Relaxed structures: P4/nmm PbBrF(001) on P4mm BaTiO3(100)

1 cell of PbBrF(001) on 1 of BaTiO3(100), with [010] along [010]; the film is strained by −3.3% and −4.8% in the plane and +6.8% along its normal. The learned potential PET-MAD placed the film on the substrate, for up to three pairs of terminations. DFT then relaxed up to 6 Å on each side of the interface, with the rest of the substrate held and the rest of the film rigid, and the same atoms of each slab alone.

The interface (5 Ba, 6 Br, 6 F, 15 O, 6 Pb and 5 Ti atoms), relaxed in r2SCAN+rVV10:
43
Lattice="3.9762 0 0 0 4.0379 0 0 0 57.6" pbc="T T F"
O 0.096 1.929 7.267
O 2.035 3.887 7.289
Ti 1.912 2.096 7.399
Ba 3.957 0.009 9.2
O 2.011 1.966 9.279
O 0.048 1.962 11.267
Ti 1.919 2.101 11.285
O 2.007 3.935 11.269
Ba 0 0.013 13.253
O 1.988 1.974 13.253
O 0 1.974 15.241
Ti 1.988 2.087 15.241
O 1.988 3.953 15.241
Ba 0 0.013 17.229
O 1.988 1.974 17.229
O 0 1.974 19.217
Ti 1.988 2.087 19.217
O 1.988 3.953 19.217
Ba 3.973 0.011 21.186
O 1.991 1.974 21.185
O 0.007 1.985 23.218
Ti 1.972 2.071 23.244
O 1.99 3.973 23.222
Ba 3.971 0.015 25.099
O 1.99 1.974 25.131
Br 1.978 4.009 28.33
Pb 3.965 1.989 29.733
F 1.977 1.988 31.242
F 3.963 4.007 31.229
Pb 1.976 4.009 32.77
Br 3.965 1.992 34.081
Br 1.977 4.01 36.476
Pb 3.966 1.992 37.787
F 1.977 1.991 39.318
F 3.967 4.011 39.306
Pb 1.978 4.01 40.836
Br 3.965 1.992 42.147
Br 1.977 4.01 44.541
Pb 3.967 1.993 45.871
F 1.98 1.993 47.406
F 3.97 4.012 47.397
Pb 1.978 4.008 48.937
Br 3.969 1.992 50.331

The strained slab of P4/nmm PbBrF(001) alone (6 Br, 6 F and 6 Pb atoms), relaxed in r2SCAN+rVV10:
18
Lattice="3.9762 0 0 0 4.0379 0 0 0 35.84" pbc="T T F"
Br 2.134 1.821 6.926
Pb 0.146 3.839 8.312
F 0.145 1.821 9.826
F 2.135 3.839 9.837
Pb 2.134 1.821 11.352
Br 0.146 3.84 12.69
Br 2.134 1.82 15.085
Pb 0.146 3.84 16.396
F 0.147 1.821 17.915
F 2.134 3.839 17.927
Pb 2.135 1.82 19.445
Br 0.146 3.84 20.756
Br 2.134 1.82 23.15
Pb 0.147 3.841 24.48
F 0.15 1.822 26.006
F 2.137 3.841 26.015
Pb 2.134 1.818 27.546
Br 0.15 3.84 28.94

The interface (5 Ba, 6 Br, 6 F, 15 O, 6 Pb and 5 Ti atoms), relaxed in r2SCAN+rVV10:
43
Lattice="3.9762 0 0 0 4.0379 0 0 0 56" pbc="T T F"
Ba 0.01 0.02 6.8
O 1.981 1.968 6.754
Ti 2.004 2.074 8.647
O 3.968 1.98 8.665
O 1.986 3.969 8.657
Ba 0.004 0.014 10.705
O 1.986 1.972 10.694
O 0 1.974 12.665
Ti 1.988 2.087 12.665
O 1.988 3.953 12.665
Ba 0 0.013 14.653
O 1.988 1.974 14.653
O 0 1.974 16.641
Ti 1.988 2.087 16.641
O 1.988 3.953 16.641
Ba 0 0.013 18.629
O 1.988 1.974 18.629
O 0.044 1.969 20.615
Ti 1.923 2.1 20.601
O 2.004 3.94 20.614
O 2.014 1.964 22.606
Ba 3.956 0.011 22.68
Ti 1.908 2.102 24.493
O 0.087 1.939 24.6
O 2.027 3.895 24.593
Br 2.126 1.823 27.339
Pb 0.144 3.835 28.617
F 0.143 1.824 30.135
F 2.126 3.84 30.147
Pb 2.131 1.821 31.662
Br 0.142 3.841 32.99
Br 2.13 1.821 35.385
Pb 0.143 3.841 36.696
F 0.144 1.822 38.215
F 2.13 3.84 38.227
Pb 2.131 1.821 39.745
Br 0.142 3.841 41.056
Br 2.13 1.821 43.451
Pb 0.143 3.842 44.78
F 0.146 1.823 46.307
F 2.133 3.842 46.315
Pb 2.131 1.819 47.846
Br 0.146 3.841 49.241
